Relaxed crystal structures

NdBeSi (P63/mmc), relaxed in r2SCAN:
{"group": "P6_3/mmc", "cell": {"a": 3.958, "c": 8.532}, "sites": [["Nd", "2a", 0, 0, 0], ["Be", "2c", "1/3", "2/3", 0.25], ["Si", "2d", "1/3", "2/3", 0.75]]}

CaZnSi (P-6m2), relaxed in r2SCAN:
{"group": "P-6m2", "cell": {"a": 4.128, "c": 4.341}, "sites": [["Ca", "1a", 0, 0, 0], ["Zn", "1d", "1/3", "2/3", 0.5], ["Si", "1f", "2/3", "1/3", 0.5]]}

CaZnSi (P-6m2), relaxed in r2SCAN:
{"group": "P-6m2", "cell": {"a": 4.171, "c": 12.675}, "sites": [["Ca", "1a", 0, 0, 0], ["Ca", "2g", 0, 0, 0.3348], ["Zn", "2h", "1/3", "2/3", 0.1679], ["Si", "2i", "2/3", "1/3", 0.1707], ["Zn", "1f", "2/3", "1/3", 0.5], ["Si", "1d", "1/3", "2/3", 0.5]]}

AcCuSi (P63/mmc), relaxed in r2SCAN:
{"group": "P6_3/mmc", "cell": {"a": 4.298, "c": 8.753}, "sites": [["Ac", "2a", 0, 0, 0], ["Cu", "2c", "1/3", "2/3", 0.25], ["Si", "2d", "1/3", "2/3", 0.75]]}
